Relaxed structures: AgCdInS3

In AgCdInS3, every Cd atom was replaced by Mg, Zn, Hg or Pb. Each began in the structure of AgCdInS3, and the atoms and the lattice relaxed within its symmetry.

AgCdInS3 (Cm), relaxed in r2SCAN (our DFT code):
{"group": "Cm", "cell": {"a": 13.699, "b": 4.097, "c": 5.901, "beta": 115.45}, "sites": [["Ag", "2a", 0.0004, 0, 0.006], ["Cd", "2a", 0.3364, 0, 0.3413], ["In", "2a", 0.1635, 0.5, 0.6817], ["S", "2a", 0.0014, 0.5, 0.752], ["S", "2a", 0.168, 0, 0.4353], ["S", "2a", 0.3294, 0.5, 0.0805]]}

AgCdInS3 (Cm), relaxed in SCAN+rVV10 (VASP):
{"group": "Cm", "cell": {"a": 13.603, "b": 4.074, "c": 5.857, "beta": 115.38}, "sites": [["Ag", "2a", 0.0003, 0, 0.0041], ["Cd", "2a", 0.3365, 0, 0.3427], ["In", "2a", 0.1638, 0.5, 0.682], ["S", "2a", 0.0015, 0.5, 0.7546], ["S", "2a", 0.1667, 0, 0.4328], ["S", "2a", 0.3302, 0.5, 0.0806]]}

AgCdInS3 (Cm), relaxed in HISS+SOC (our DFT code):
{"group": "Cm", "cell": {"a": 13.663, "b": 4.075, "c": 5.897, "beta": 115.52}, "sites": [["Ag", "2a", 0.0003, 0, 0.006], ["Cd", "2a", 0.3359, 0, 0.3406], ["In", "2a", 0.1639, 0.5, 0.682], ["S", "2a", 0.0019, 0.5, 0.7471], ["S", "2a", 0.1695, 0, 0.4411], ["S", "2a", 0.3275, 0.5, 0.0801]]}

AgMgInS3 (Cm), relaxed in SCAN+rVV10 (VASP):
{"group": "Cm", "cell": {"a": 13.42, "b": 4.034, "c": 5.755, "beta": 115.21}, "sites": [["Ag", "2a", 0.4979, 0.5, 0.0057], ["In", "2a", 0.165, 0.5, 0.6817], ["Mg", "2a", 0.337, 0, 0.34], ["S", "2a", 0.173, 0, 0.4316], ["S", "2a", 0.3286, 0.5, 0.0965], ["S", "2a", 0.4975, 0, 0.7415]]}

AgMgInS3 (Cm), relaxed in HISS+SOC (our DFT code):
{"group": "Cm", "cell": {"a": 13.491, "b": 4.035, "c": 5.803, "beta": 115.32}, "sites": [["Ag", "2a", 0.4983, 0.5, 0.0066], ["In", "2a", 0.1652, 0.5, 0.6825], ["Mg", "2a", 0.3363, 0, 0.3393], ["S", "2a", 0.1744, 0, 0.4391], ["S", "2a", 0.3263, 0.5, 0.0936], ["S", "2a", 0.4984, 0, 0.7358]]}

AgZnInS3 (Cm), relaxed in r2SCAN (our DFT code):
{"group": "Cm", "cell": {"a": 13.314, "b": 3.961, "c": 5.753, "beta": 115.56}, "sites": [["Ag", "2a", 0.4959, 0.5, 0.9833], ["In", "2a", 0.1662, 0.5, 0.6507], ["S", "2a", 0.1779, 0, 0.928], ["S", "2a", 0.3283, 0.5, 0.5459], ["S", "2a", 0.4932, 0, 0.2593], ["Zn", "2a", 0.3376, 0, 0.3339]]}

AgZnInS3 (Cm), relaxed in SCAN+rVV10 (VASP):
{"group": "Cm", "cell": {"a": 13.232, "b": 3.939, "c": 5.7, "beta": 115.52}, "sites": [["Ag", "2a", 0.495, 0.5, 0.009], ["In", "2a", 0.1662, 0.5, 0.6807], ["S", "2a", 0.1775, 0, 0.425], ["S", "2a", 0.3285, 0.5, 0.111], ["S", "2a", 0.4933, 0, 0.7293], ["Zn", "2a", 0.3385, 0, 0.3418]]}

AgZnInS3 (Cm), relaxed in HISS+SOC (our DFT code):
{"group": "Cm", "cell": {"a": 13.292, "b": 3.952, "c": 5.748, "beta": 115.59}, "sites": [["Ag", "2a", 0.0038, 0, 0.0155], ["In", "2a", 0.3337, 0, 0.3491], ["S", "2a", 0.0057, 0.5, 0.7359], ["S", "2a", 0.1735, 0, 0.455], ["S", "2a", 0.3214, 0.5, 0.077], ["Zn", "2a", 0.1628, 0.5, 0.6663]]}

AgHgInS3 (Cm), relaxed in PBEsol (our DFT code):
{"group": "Cm", "cell": {"a": 13.577, "b": 4.082, "c": 5.84, "beta": 115.27}, "sites": [["Ag", "2a", 0.0012, 0, 0.0059], ["Hg", "2a", 0.3389, 0, 0.3435], ["In", "2a", 0.1625, 0.5, 0.6798], ["S", "2a", 0.0007, 0.5, 0.7623], ["S", "2a", 0.1643, 0, 0.4279], ["S", "2a", 0.3315, 0.5, 0.0774]]}

AgHgInS3 (Cm), relaxed in SCAN+rVV10 (VASP):
{"group": "Cm", "cell": {"a": 13.61, "b": 4.07, "c": 5.878, "beta": 115.15}, "sites": [["Ag", "2a", 0.0013, 0, 0.0132], ["Hg", "2a", 0.3423, 0, 0.3444], ["In", "2a", 0.1612, 0.5, 0.676], ["S", "2a", 0.0008, 0.5, 0.7598], ["S", "2a", 0.1656, 0, 0.431], ["S", "2a", 0.3278, 0.5, 0.0726]]}

AgHgInS3 (Cm), relaxed in HISS+SOC (our DFT code):
{"group": "Cm", "cell": {"a": 13.65, "b": 4.074, "c": 5.906, "beta": 115.4}, "sites": [["Ag", "2a", 0.0006, 0, 0.0095], ["Hg", "2a", 0.3399, 0, 0.342], ["In", "2a", 0.1626, 0.5, 0.6787], ["S", "2a", 0.0012, 0.5, 0.7499], ["S", "2a", 0.1686, 0, 0.4398], ["S", "2a", 0.326, 0.5, 0.0771]]}

AgPbInS3 (Cm), relaxed in PBEsol (our DFT code):
{"group": "Cm", "cell": {"a": 12.907, "b": 4.07, "c": 6.437, "beta": 111.17}, "sites": [["Ag", "2a", 0.0035, 0, 0.0203], ["In", "2a", 0.1594, 0.5, 0.6285], ["Pb", "2a", 0.3187, 0, 0.323], ["S", "2a", 0.0136, 0.5, 0.2539], ["S", "2a", 0.1505, 0, 0.8423], ["S", "2a", 0.3533, 0.5, 0.633]]}

AgPbInS3 (Cm), relaxed in SCAN+rVV10 (VASP):
{"group": "Cm", "cell": {"a": 12.854, "b": 4.04, "c": 6.528, "beta": 110.7}, "sites": [["Ag", "2a", 0.0005, 0, 0.0163], ["In", "2a", 0.1593, 0.5, 0.6293], ["Pb", "2a", 0.3184, 0, 0.3231], ["S", "2a", 0.0153, 0.5, 0.2613], ["S", "2a", 0.1521, 0, 0.8413], ["S", "2a", 0.3533, 0.5, 0.6298]]}

AgPbInS3 (Cm), relaxed in HISS+SOC (our DFT code):
{"group": "Cm", "cell": {"a": 13.029, "b": 4.039, "c": 6.563, "beta": 110.22}, "sites": [["Ag", "2a", 0.0022, 0, 0.0142], ["In", "2a", 0.1587, 0.5, 0.629], ["Pb", "2a", 0.3228, 0, 0.3282], ["S", "2a", 0.0151, 0.5, 0.2701], ["S", "2a", 0.1512, 0, 0.8351], ["S", "2a", 0.3489, 0.5, 0.6244]]}

AgZnInS3 (Cm), held on the lattice of AgCdInS3, relaxed in r2SCAN (our DFT code):
{"group": "Cm", "cell": {"a": 13.699, "b": 4.097, "c": 5.9, "beta": 115.44}, "sites": [["Ag", "2a", 0.4943, 0.5, 0], ["In", "2a", 0.1671, 0.5, 0.684], ["S", "2a", 0.1789, 0, 0.4357], ["S", "2a", 0.3268, 0.5, 0.1108], ["S", "2a", 0.4943, 0, 0.7231], ["Zn", "2a", 0.3376, 0, 0.3434]]}

AgZnInS3 (Cm), held on the lattice of AgCdInS3, relaxed in PBEsol (our DFT code):
{"group": "Cm", "cell": {"a": 13.549, "b": 4.075, "c": 5.814, "beta": 115.35}, "sites": [["Ag", "2a", 0.4953, 0.5, 0.0003], ["In", "2a", 0.1666, 0.5, 0.6836], ["S", "2a", 0.176, 0, 0.4269], ["S", "2a", 0.33, 0.5, 0.1117], ["S", "2a", 0.4935, 0, 0.7308], ["Zn", "2a", 0.3376, 0, 0.3437]]}

AgZnInS3 (Cm), held on the lattice of AgCdInS3, relaxed in SCAN+rVV10 (VASP):
{"group": "Cm", "cell": {"a": 13.612, "b": 4.073, "c": 5.857, "beta": 115.46}, "sites": [["Ag", "2a", 0.4937, 0.5, 0.9874], ["In", "2a", 0.1664, 0.5, 0.6495], ["S", "2a", 0.1784, 0, 0.9236], ["S", "2a", 0.3275, 0.5, 0.5445], ["S", "2a", 0.4942, 0, 0.2625], ["Zn", "2a", 0.3389, 0, 0.3335]]}

AgZnInS3 (Cm), held on the lattice of AgCdInS3, relaxed in HISS+SOC (our DFT code):
{"group": "Cm", "cell": {"a": 13.665, "b": 4.074, "c": 5.898, "beta": 115.52}, "sites": [["Ag", "2a", 0.4945, 0.5, 0.9991], ["In", "2a", 0.1672, 0.5, 0.6844], ["S", "2a", 0.18, 0, 0.4433], ["S", "2a", 0.3246, 0.5, 0.108], ["S", "2a", 0.4954, 0, 0.7197], ["Zn", "2a", 0.3372, 0, 0.3424]]}
